Relaxed structures: F-43m BAs(110) on Cc BiScO3(010)

6 cells of BAs(110) on 1 of BiScO3(010), with [1-10] along [100]; the film is strained by −0.1% and −3.0% in the plane and +0.4% along its normal. The learned potential PET-MAD placed the film on the substrate, for up to three pairs of terminations. DFT then relaxed up to 6 Å on each side of the interface, with the rest of the substrate held and the rest of the film rigid, and the same atoms of each slab alone.

The interface (84 As, 84 B, 28 Bi, 84 O and 28 Sc atoms), relaxed in r2SCAN+rVV10:
308
Lattice="9.8554 0 0 3.1643 9.5394 0 0 0 57.6" pbc="T T F"
O 7.744 7.409 7.022
O 2.59 7.514 7.072
O 6.696 0.191 7.356
O 5.26 9.184 7.386
O 3.398 2.335 7.818
Bi 4.428 7.354 7.91
Bi 7.872 9.281 7.869
O 6.529 4.521 8.07
Sc 11.245 8.618 8.209
Sc 7.896 6.057 8.396
Sc 1.803 1.287 8.469
Sc 4.739 3.571 8.536
Bi 7.828 2.641 8.613
O 9.546 0.689 8.711
Bi 11.278 4.926 8.734
O 10.018 6.947 8.808
O 9.033 4.473 9.213
O 3.651 4.884 9.548
O 5.853 2.31 9.613
O 1.302 2.957 9.729
O 3.156 7.679 9.802
O 7.553 7.339 9.963
O 2.153 0.262 10.18
O 10.587 9.199 10.228
Bi 9.796 0.09 10.771
O 8.321 2.323 10.776
O 11.109 5.437 10.854
Bi 9.661 7.333 10.92
Sc 9.81 3.663 11.184
Sc 3.261 6.061 11.221
Sc 6.537 1.275 11.275
Sc 6.406 8.463 11.307
Bi 3.117 2.504 11.551
Bi 6.526 4.78 11.649
O 4.633 0.48 11.662
O 5.16 6.797 11.699
O 1.119 2.531 12.488
O 6.078 2.873 12.532
O 3.684 4.45 12.477
O 8.568 4.82 12.455
O 6.986 0.05 12.942
O 2.702 7.301 12.909
O 7.661 7.643 12.865
O 5.266 9.22 12.92
O 3.53 2.054 13.746
O 6.171 5.288 13.749
Bi 4.948 0.025 13.796
Bi 4.718 7.301 13.812
Sc 4.845 3.665 14.117
Sc 8.108 6.053 14.138
Sc 1.598 1.283 14.155
Sc 11.355 8.434 14.175
O 9.517 0.518 14.543
Bi 8.063 2.531 14.48
Bi 1.602 4.795 14.497
O 10.04 6.824 14.546
O 6.047 2.531 15.384
O 1.151 2.873 15.428
O 8.611 4.45 15.372
O 3.641 4.82 15.35
O 2.059 0.05 15.838
O 7.629 7.301 15.804
O 2.733 7.643 15.76
O 10.193 9.22 15.816
O 8.457 2.054 16.642
O 11.099 5.288 16.645
Bi 0.02 0.025 16.691
Bi 9.646 7.301 16.708
Sc 9.773 3.665 17.013
Sc 3.18 6.053 17.033
Sc 6.526 1.283 17.05
Sc 6.427 8.434 17.071
O 4.589 0.518 17.439
Bi 3.136 2.531 17.376
Bi 6.53 4.795 17.392
O 5.112 6.824 17.442
O 8.568 4.82 18.246
O 1.119 2.531 18.279
O 6.078 2.873 18.323
O 3.684 4.45 18.268
O 6.986 0.05 18.733
O 2.702 7.301 18.7
O 7.661 7.643 18.656
O 5.266 9.22 18.711
O 3.53 2.054 19.538
O 6.171 5.288 19.54
Bi 4.948 0.025 19.587
Bi 4.718 7.301 19.603
Sc 1.598 1.283 19.946
Sc 4.845 3.665 19.908
Sc 8.108 6.053 19.929
Sc 11.355 8.434 19.966
O 9.517 0.518 20.334
Bi 8.063 2.531 20.271
Bi 1.602 4.795 20.288
O 10.04 6.824 20.337
O 3.641 4.82 21.142
O 6.047 2.531 21.175
O 1.151 2.873 21.219
O 8.611 4.45 21.164
O 2.779 7.629 21.459
O 2.073 0.063 21.641
O 7.632 7.274 21.637
O 10.3 9.195 21.678
O 11.085 5.322 22.401
O 8.449 2.076 22.463
Bi 9.687 7.26 22.474
Bi 13.005 9.532 22.5
Sc 6.463 1.285 22.798
Sc 9.787 3.669 22.816
Sc 3.157 6.124 22.84
Sc 6.449 8.493 22.811
O 4.648 0.404 23.132
Bi 3.088 2.644 23.122
Bi 6.523 4.826 23.142
O 5.081 6.96 23.211
O 6.061 2.918 24.022
O 3.774 4.541 23.991
O 8.587 4.856 24.036
O 1.151 2.653 24.103
O 2.596 7.523 24.257
O 6.927 0.362 24.667
O 7.304 7.582 24.753
O 5.484 9.404 24.763
O 3.608 2.131 25.119
O 6.219 5.279 25.25
Bi 5.007 7.34 25.34
Bi 4.638 0.2 25.428
O 9.454 0.565 25.413
Sc 11.312 8.556 25.52
Sc 4.835 3.715 25.606
Bi 8.011 2.182 25.652
Sc 8.229 6.028 25.657
Sc 1.423 1.504 25.896
O 9.869 7.093 25.963
Bi 1.99 5.832 26.667
O 6.02 2.477 26.948
O 9.606 2.431 27.138
O 4.157 5.035 27.067
O 2.527 2.234 27.36
B 6.115 3.119 28.229
B 9.382 3.151 28.319
As 7.727 4.447 28.29
As 4.238 8.965 28.259
As 10.845 9.06 28.34
B 2.564 7.721 28.428
As 7.527 9.041 28.419
B 2.69 2.949 28.504
As 4.366 4.131 28.632
As 10.999 4.321 28.69
B 5.878 8.017 28.844
B 9.208 8.047 28.835
B 1.098 0.623 30.125
B 7.706 0.684 30.118
As 6.075 1.904 30.065
As 9.34 1.897 30.084
B 7.645 5.412 30.132
B 4.428 0.709 30.19
As 2.732 1.819 30.212
B 4.317 5.423 30.205
As 5.972 6.576 30.193
As 9.257 6.624 30.228
As 2.68 6.657 30.182
B 10.924 5.475 30.306
B 6.022 3.037 31.828
B 9.302 3.026 31.843
As 7.655 4.24 31.838
As 4.295 9.023 31.843
As 10.884 9.046 31.836
B 2.72 3.03 31.882
As 4.357 4.229 31.876
As 10.929 4.236 31.909
B 2.674 7.829 31.869
B 5.956 7.832 31.871
B 9.243 7.848 31.893
As 7.599 9.035 31.856
B 1.117 0.658 33.554
B 4.403 0.658 33.554
B 7.688 0.658 33.554
As 2.752 1.867 33.554
As 6.037 1.867 33.554
As 9.323 1.867 33.554
B 4.342 5.428 33.554
B 7.627 5.428 33.554
B 10.912 5.428 33.554
As 2.692 6.636 33.554
As 5.977 6.636 33.554
As 9.262 6.636 33.554
B 2.73 3.043 35.251
B 6.015 3.043 35.251
B 9.3 3.043 35.251
As 4.365 4.251 35.25
As 7.65 4.251 35.25
As 10.935 4.251 35.25
B 2.669 7.812 35.251
B 5.954 7.812 35.251
B 9.24 7.812 35.251
As 4.304 9.021 35.25
As 7.589 9.021 35.25
As 10.875 9.021 35.25
B 1.117 0.658 36.948
B 4.403 0.658 36.948
B 7.688 0.658 36.948
As 2.752 1.867 36.947
As 6.037 1.867 36.947
As 9.323 1.867 36.947
B 4.342 5.428 36.948
B 7.627 5.428 36.948
B 10.912 5.428 36.948
As 2.692 6.636 36.947
As 5.977 6.636 36.947
As 9.262 6.636 36.947
B 2.73 3.043 38.644
B 6.015 3.043 38.644
B 9.3 3.043 38.644
As 4.365 4.251 38.644
As 7.65 4.251 38.644
As 10.935 4.251 38.644
B 2.669 7.812 38.644
B 5.954 7.812 38.644
B 9.24 7.812 38.644
As 4.304 9.021 38.644
As 7.589 9.021 38.644
As 10.875 9.021 38.644
B 1.117 0.658 40.341
B 4.403 0.658 40.341
B 7.688 0.658 40.341
As 2.752 1.867 40.341
As 6.037 1.867 40.341
As 9.323 1.867 40.341
B 4.342 5.428 40.341
B 7.627 5.428 40.341
B 10.912 5.428 40.341
As 2.692 6.636 40.341
As 5.977 6.636 40.341
As 9.262 6.636 40.341
B 2.73 3.043 42.038
B 6.015 3.043 42.038
B 9.3 3.043 42.038
As 4.365 4.251 42.037
As 7.65 4.251 42.037
As 10.935 4.251 42.037
B 2.669 7.812 42.038
B 5.954 7.812 42.038
B 9.24 7.812 42.038
As 4.304 9.021 42.037
As 7.589 9.021 42.037
As 10.875 9.021 42.037
B 1.117 0.658 43.735
B 4.403 0.658 43.735
B 7.688 0.658 43.735
As 2.752 1.867 43.734
As 6.037 1.867 43.734
As 9.323 1.867 43.734
B 4.342 5.428 43.735
B 7.627 5.428 43.735
B 10.912 5.428 43.735
As 2.692 6.636 43.734
As 5.977 6.636 43.734
As 9.262 6.636 43.734
B 2.73 3.043 45.431
B 6.015 3.043 45.431
B 9.3 3.043 45.431
As 4.365 4.251 45.431
As 7.65 4.251 45.431
As 10.935 4.251 45.431
B 2.669 7.812 45.431
B 5.954 7.812 45.431
B 9.24 7.812 45.431
As 4.304 9.021 45.431
As 7.589 9.021 45.431
As 10.875 9.021 45.431
B 1.122 0.662 47.109
B 4.407 0.662 47.109
B 7.692 0.662 47.109
As 2.756 1.873 47.127
As 6.041 1.873 47.127
As 9.326 1.873 47.127
B 4.347 5.432 47.109
B 7.632 5.432 47.109
B 10.917 5.432 47.109
As 2.695 6.643 47.127
As 5.98 6.643 47.127
As 9.265 6.643 47.127
B 2.731 3.049 48.837
B 6.017 3.049 48.837
B 9.302 3.049 48.837
As 4.367 4.239 48.817
As 7.653 4.239 48.817
As 10.938 4.239 48.817
B 2.671 7.819 48.837
B 5.956 7.819 48.837
B 9.241 7.819 48.837
As 4.307 9.008 48.817
As 7.592 9.008 48.817
As 10.877 9.008 48.817
B 1.128 0.948 50.142
B 4.413 0.948 50.142
B 7.698 0.948 50.142
B 4.352 5.717 50.142
B 7.637 5.717 50.142
B 10.923 5.717 50.142
As 2.766 1.961 50.688
As 6.051 1.961 50.688
As 9.336 1.961 50.688
As 2.706 6.73 50.688
As 5.991 6.73 50.688
As 9.276 6.73 50.688

The strained slab of F-43m BAs(110) alone (84 As and 84 B atoms), relaxed in r2SCAN+rVV10:
168
Lattice="9.8554 0 0 3.1643 9.5394 0 0 0 35.84" pbc="T T F"
As 4.322 4.722 6.712
As 7.607 4.722 6.712
As 10.892 4.722 6.712
As 4.262 9.491 6.712
As 7.547 9.492 6.711
As 10.831 9.492 6.712
B 2.684 3.707 7.267
B 5.97 3.707 7.266
B 9.255 3.708 7.267
B 5.91 8.477 7.267
B 9.194 8.477 7.267
B 12.479 8.477 7.267
B 1.061 1.027 8.58
B 4.346 1.027 8.58
B 7.631 1.027 8.58
As 2.698 2.216 8.593
As 5.983 2.216 8.593
As 9.268 2.216 8.593
B 4.285 5.796 8.58
B 7.571 5.797 8.58
B 10.856 5.796 8.58
As 2.637 6.986 8.593
As 5.922 6.986 8.593
As 9.208 6.986 8.593
B 2.673 3.415 10.302
B 5.959 3.415 10.302
B 9.244 3.415 10.302
As 4.307 4.618 10.278
As 7.593 4.619 10.278
As 10.877 4.618 10.278
B 5.898 8.185 10.302
B 9.183 8.185 10.302
B 12.468 8.185 10.302
As 4.247 9.388 10.278
As 7.532 9.388 10.278
As 10.817 9.388 10.278
B 1.059 1.021 11.982
B 4.344 1.021 11.982
B 7.63 1.021 11.982
As 2.694 2.229 11.982
As 5.979 2.229 11.982
As 9.265 2.229 11.982
B 4.284 5.79 11.982
B 7.569 5.79 11.982
B 10.854 5.79 11.982
As 2.634 6.999 11.982
As 5.919 6.999 11.982
As 9.204 6.999 11.982
B 2.672 3.405 13.679
B 5.957 3.405 13.679
B 9.242 3.405 13.679
As 4.307 4.614 13.679
As 7.592 4.614 13.679
As 10.877 4.614 13.679
B 5.896 8.175 13.679
B 9.181 8.175 13.679
B 12.467 8.175 13.679
As 4.246 9.384 13.679
As 7.531 9.384 13.679
As 10.817 9.384 13.679
B 1.059 1.021 15.376
B 4.344 1.021 15.376
B 7.63 1.021 15.376
As 2.694 2.229 15.375
As 5.979 2.229 15.375
As 9.265 2.229 15.375
B 4.284 5.79 15.376
B 7.569 5.79 15.376
B 10.854 5.79 15.376
As 2.634 6.999 15.375
As 5.919 6.999 15.375
As 9.204 6.999 15.375
B 2.672 3.405 17.073
B 5.957 3.405 17.073
B 9.242 3.405 17.073
As 4.307 4.614 17.072
As 7.592 4.614 17.072
As 10.877 4.614 17.072
B 5.896 8.175 17.073
B 9.181 8.175 17.073
B 12.467 8.175 17.073
As 4.246 9.384 17.072
As 7.531 9.384 17.072
As 10.817 9.384 17.072
B 1.059 1.021 18.769
B 4.344 1.021 18.769
B 7.63 1.021 18.769
As 2.694 2.229 18.769
As 5.979 2.229 18.769
As 9.265 2.229 18.769
B 4.284 5.79 18.769
B 7.569 5.79 18.769
B 10.854 5.79 18.769
As 2.634 6.999 18.769
As 5.919 6.999 18.769
As 9.204 6.999 18.769
B 2.672 3.405 20.466
B 5.957 3.405 20.466
B 9.242 3.405 20.466
As 4.307 4.614 20.465
As 7.592 4.614 20.465
As 10.877 4.614 20.465
B 5.896 8.175 20.466
B 9.181 8.175 20.466
B 12.467 8.175 20.466
As 4.246 9.384 20.465
As 7.531 9.384 20.465
As 10.817 9.384 20.465
B 1.059 1.021 22.163
B 4.344 1.021 22.163
B 7.63 1.021 22.163
As 2.694 2.229 22.162
As 5.979 2.229 22.162
As 9.265 2.229 22.162
B 4.284 5.79 22.163
B 7.569 5.79 22.163
B 10.854 5.79 22.163
As 2.634 6.999 22.162
As 5.919 6.999 22.162
As 9.204 6.999 22.162
B 2.672 3.405 23.86
B 5.957 3.405 23.86
B 9.242 3.405 23.86
As 4.307 4.614 23.859
As 7.592 4.614 23.859
As 10.877 4.614 23.859
B 5.896 8.175 23.86
B 9.181 8.175 23.86
B 12.467 8.175 23.86
As 4.246 9.384 23.859
As 7.531 9.384 23.859
As 10.817 9.384 23.859
B 1.064 1.025 25.537
B 4.349 1.025 25.537
B 7.634 1.025 25.537
B 4.288 5.795 25.537
B 7.574 5.795 25.537
B 10.859 5.795 25.537
As 2.697 2.236 25.555
As 5.983 2.236 25.555
As 9.268 2.236 25.555
As 2.637 7.006 25.555
As 5.922 7.006 25.555
As 9.207 7.006 25.555
As 4.309 4.601 27.245
As 7.594 4.601 27.245
As 10.88 4.601 27.245
As 4.249 9.371 27.245
As 7.534 9.371 27.245
As 10.819 9.371 27.245
B 2.673 3.412 27.265
B 5.958 3.412 27.265
B 9.244 3.412 27.265
B 5.898 8.181 27.265
B 9.183 8.181 27.265
B 12.468 8.181 27.265
B 1.069 1.31 28.57
B 4.355 1.31 28.57
B 7.64 1.31 28.57
B 4.294 6.08 28.57
B 7.579 6.08 28.57
B 10.864 6.08 28.57
As 2.708 2.323 29.116
As 5.993 2.323 29.116
As 9.278 2.323 29.116
As 2.647 7.093 29.116
As 5.933 7.093 29.116
As 9.218 7.093 29.116
